Relaxed crystal structures

NaBiPd2F8 (I422), relaxed in r2SCAN+rVV10:
{"group": "I422", "cell": {"a": 5.534, "c": 10.579}, "sites": [["Na", "2a", 0, 0, 0], ["Bi", "2b", 0, 0, 0.5], ["Pd", "4d", 0, 0.5, 0.25], ["F", "16k", 0.1743, 0.3202, 0.6156]]}

NaBiF4 (P3), relaxed in r2SCAN+rVV10:
{"group": "P3", "cell": {"a": 6.039, "c": 7.349}, "sites": [["Bi", "1b", "1/3", "2/3", 0.125], ["Bi", "1b", "1/3", "2/3", 0.6442], ["Bi", "1c", "2/3", "1/3", 0.3741], ["Na", "1c", "2/3", "1/3", 0.8724], ["Na", "1a", 0, 0, -0.0125], ["Na", "1a", 0, 0, 0.4925], ["F", "3d", 0.3783, 0.3004, 0.1371], ["F", "3d", 0.3807, 0.3024, 0.6169], ["F", "3d", 0.6134, 0.6976, 0.3787], ["F", "3d", 0.6062, 0.6986, 0.8805]]}

B12Bi (R-3m), no spin, relaxed in r2SCAN+rVV10:
{"group": "R-3m", "cell": {"a": 4.85, "c": 37.977}, "sites": [["B", "18h", 0.4519, 0.5481, 0.0191], ["B", "18h", 0.5302, 0.4698, 0.0633], ["B", "18h", 0.1368, 0.8632, 0.0469], ["B", "18h", 0.2124, 0.7876, 0.0914], ["Bi", "6c", 0, 0, 0.1325]]}

Na2GeB6Bi (P-3m1), relaxed in r2SCAN+rVV10:
{"group": "P-3m1", "cell": {"a": 4.868, "c": 14.817}, "sites": [["B", "6i", 0.878, 0.122, 0.0941], ["B", "6i", 0.1958, 0.8042, 0.0208], ["Ge", "2d", "2/3", "1/3", 0.1709], ["Bi", "2d", "2/3", "1/3", 0.3538], ["Na", "2c", 0, 0, 0.2731], ["Na", "2d", "1/3", "2/3", 0.4281]]}

Na2Bi2Al3F17 (C2/m), relaxed in r2SCAN+rVV10:
{"group": "I2/m", "cell": {"a": 5.142, "b": 3.612, "c": 31.72, "beta": 87.6}, "sites": [["Al", "2a", 0, 0, 0], ["F", "2b", 0, 0.5, 0], ["Al", "4i", 0.4854, 0, 0.0774], ["F", "4i", -0.0319, 0, 0.5757], ["F", "4i", 0.185, 0, 0.0476], ["F", "4i", 0.6919, 0, 0.0294], ["F", "4i", 0.2845, 0, 0.1257], ["F", "4i", 0.765, 0, 0.1062], ["Na", "4i", 0.4816, 0, 0.6237], ["F", "4i", 0.6513, 0, 0.6865], ["F", "4i", 0.1467, 0, 0.6717], ["Bi", "4i", 0.41, 0, 0.1998], ["F", "4i", 0.4558, -0.5, 0.2531]]}

Na2Bi2Al3F17 (P-1), no spin, relaxed in r2SCAN+rVV10:
{"group": "P-1", "cell": {"a": 5.139, "b": 3.624, "c": 16.081, "alpha": 83.84, "beta": 96.98, "gamma": 90.11}, "sites": [["Al", "1a", 0, 0, 0], ["F", "1c", 0, 0.5, 0], ["Al", "2i", 0.5642, -0.0735, 0.1547], ["F", "2i", 0.5455, 0.4282, 0.1513], ["F", "2i", 0.2335, -0.0454, 0.095], ["F", "2i", 0.7219, -0.028, 0.0588], ["F", "2i", 0.412, -0.118, 0.2509], ["F", "2i", 0.8733, -0.1014, 0.2122], ["Na", "2i", 0.1077, 0.3836, 0.2465], ["F", "2i", 0.338, 0.3149, 0.3725], ["F", "2i", 0.8213, 0.3289, 0.3428], ["Bi", "2i", 0.613, -0.1524, 0.3995], ["F", "2i", 0.7117, 0.2301, 0.5063]]}

Na2Bi2Al3F17 (C2/m), relaxed in r2SCAN:
{"group": "I2/m", "cell": {"a": 5.194, "b": 3.616, "c": 32.136, "beta": 86.66}, "sites": [["Al", "2a", 0, 0, 0], ["F", "2b", 0, 0.5, 0], ["Al", "4i", 0.4776, 0, 0.0766], ["F", "4i", -0.0388, 0, 0.5749], ["F", "4i", 0.1832, 0, 0.0468], ["F", "4i", 0.6923, 0, 0.0295], ["F", "4i", 0.2711, 0, 0.1243], ["F", "4i", 0.7507, 0, 0.1055], ["Na", "4i", 0.4666, 0, 0.6232], ["F", "4i", 0.6306, 0, 0.6859], ["F", "4i", 0.1265, 0, 0.6703], ["Bi", "4i", 0.3896, 0, 0.1982], ["F", "4i", 0.9473, 0, 0.7506]]}

Na2Bi2Al3F17 (P-1), no spin, relaxed in r2SCAN+rVV10:
{"group": "P-1", "cell": {"a": 5.149, "b": 3.648, "c": 31.204, "alpha": 90.17, "beta": 92.88, "gamma": 89.94}, "sites": [["Al", "2i", 0.2696, 0.2547, 0.1582], ["Al", "2i", 0.787, 0.2565, 0.2374], ["Al", "2i", 0.7446, 0.2526, 0.0782], ["Na", "2i", 0.2992, 0.7582, 0.2838], ["Na", "2i", 0.2518, 0.7511, 0.027], ["Bi", "2i", 0.8728, 0.295, 0.3616], ["Bi", "2i", 0.285, 0.747, 0.4553], ["F", "2i", 0.2672, 0.7547, 0.1587], ["F", "2i", 0.8022, 0.7565, 0.2357], ["F", "2i", 0.7433, 0.7526, 0.0802], ["F", "2i", 0.5744, 0.2554, 0.1893], ["F", "2i", -0.0261, 0.2538, 0.1245], ["F", "2i", 0.0786, 0.2557, 0.2054], ["F", "2i", 0.4631, 0.2536, 0.1119], ["F", "2i", 0.5124, 0.2567, 0.2675], ["F", "2i", 0.9979, 0.2514, 0.0418], ["F", "2i", -0.0068, 0.2587, 0.2856], ["F", "2i", 0.5177, 0.2513, 0.0339], ["F", "2i", 0.6222, 0.7501, 0.3361], ["F", "2i", 0.1174, 0.7535, 0.3452], ["F", "2i", 0.8693, 0.7331, 0.4178], ["F", "2i", 0.2762, 0.2553, 0.4009], ["F", "2i", 0.5889, 0.2503, 0.4734], ["F", "2i", 0.0913, 0.2494, 0.4797]]}

Na2Bi2Sc3F17 (P-1), relaxed in r2SCAN+rVV10:
{"group": "P-1", "cell": {"a": 5.491, "b": 3.984, "c": 16.844, "alpha": 83.78, "beta": 97.59, "gamma": 90.25}, "sites": [["Sc", "1a", 0, 0, 0], ["F", "1c", 0, 0.5, 0], ["Sc", "2i", 0.5728, -0.0774, 0.1697], ["F", "2i", 0.5537, 0.4225, 0.1704], ["F", "2i", 0.2307, -0.0485, 0.1039], ["F", "2i", 0.7164, -0.0289, 0.0647], ["F", "2i", 0.4133, -0.1161, 0.2724], ["F", "2i", 0.9003, -0.1087, 0.2304], ["Na", "2i", 0.0953, 0.3781, 0.2693], ["F", "2i", 0.3559, 0.3106, 0.3809], ["F", "2i", 0.8157, 0.3098, 0.3542], ["Bi", "2i", 0.6074, -0.0951, 0.4053], ["F", "2i", 0.6985, 0.2041, 0.5096]]}

Na2Bi2Sc3F17 (P-1), no spin, relaxed in r2SCAN+rVV10:
{"group": "P-1", "cell": {"a": 5.443, "b": 4, "c": 32.41, "alpha": 90.61, "beta": 87.96, "gamma": 90.78}, "sites": [["Sc", "2i", 0.2469, 0.2612, 0.1676], ["Sc", "2i", 0.7336, 0.2701, 0.2552], ["Sc", "2i", 0.766, 0.2547, 0.0783], ["Na", "2i", 0.1971, 0.7839, 0.3069], ["Na", "2i", 0.2511, 0.7536, 0.0242], ["Bi", "2i", 0.6431, 0.3596, 0.3764], ["Bi", "2i", 0.2505, 0.6973, 0.4636], ["F", "2i", 0.2488, 0.7613, 0.1682], ["F", "2i", 0.7186, 0.77, 0.2561], ["F", "2i", 0.7636, 0.7546, 0.0781], ["F", "2i", 0.4262, 0.2646, 0.2208], ["F", "2i", 0.0609, 0.2574, 0.1153], ["F", "2i", 0.9284, 0.2631, 0.201], ["F", "2i", 0.5511, 0.26, 0.1308], ["F", "2i", 0.5247, 0.2751, 0.308], ["F", "2i", 1.007, 0.2545, 0.0314], ["F", "2i", 0.0317, 0.2762, 0.2865], ["F", "2i", 0.5045, 0.2474, 0.0373], ["F", "2i", 0.418, 0.7615, 0.3612], ["F", "2i", -0.1065, 0.7469, 0.3544], ["F", "2i", 0.6384, 0.7157, 0.4308], ["F", "2i", 0.2701, 0.2853, 0.4116], ["F", "2i", 0.9394, 0.2738, 0.473], ["F", "2i", 0.4176, 0.2462, 0.4864]]}

Na2Bi2Fe3F17 (P-1), relaxed in r2SCAN+rVV10:
{"group": "P-1", "cell": {"a": 5.332, "b": 3.826, "c": 16.479, "alpha": 83.77, "beta": 96.51, "gamma": 90.33}, "sites": [["Fe", "1a", 0, 0, 0], ["F", "1c", 0, 0.5, 0], ["Fe", "2i", 0.5617, -0.0751, 0.1625], ["F", "2i", 0.536, 0.4252, 0.1618], ["F", "2i", 0.2229, -0.0479, 0.1012], ["F", "2i", 0.7114, -0.0282, 0.0606], ["F", "2i", 0.4, -0.1185, 0.2635], ["F", "2i", 0.88, -0.1036, 0.2213], ["Na", "2i", 0.1009, 0.3835, 0.2571], ["F", "2i", 0.3382, 0.3094, 0.3775], ["F", "2i", 0.8086, 0.3228, 0.3459], ["Bi", "2i", 0.6025, -0.1114, 0.401], ["F", "2i", 0.7008, 0.2168, 0.5054]]}

Na2Bi2V3F17 (P-1), relaxed in r2SCAN+rVV10:
{"group": "P-1", "cell": {"a": 5.34, "b": 3.821, "c": 16.541, "alpha": 83.72, "beta": 96.19, "gamma": 90.55}, "sites": [["V", "1a", 0, 0, 0], ["F", "1c", 0, 0.5, 0], ["V", "2i", 0.5569, -0.0743, 0.1621], ["F", "2i", 0.5427, 0.4254, 0.161], ["F", "2i", 0.2219, -0.0531, 0.1047], ["F", "2i", 0.7109, -0.0292, 0.0577], ["F", "2i", 0.394, -0.1199, 0.2649], ["F", "2i", 0.8728, -0.1017, 0.22], ["Na", "2i", 0.0976, 0.3849, 0.2589], ["F", "2i", 0.3287, 0.305, 0.3791], ["F", "2i", 0.7964, 0.3247, 0.3434], ["Bi", "2i", 0.5943, -0.1148, 0.4004], ["F", "2i", 0.6985, 0.2221, 0.5033]]}
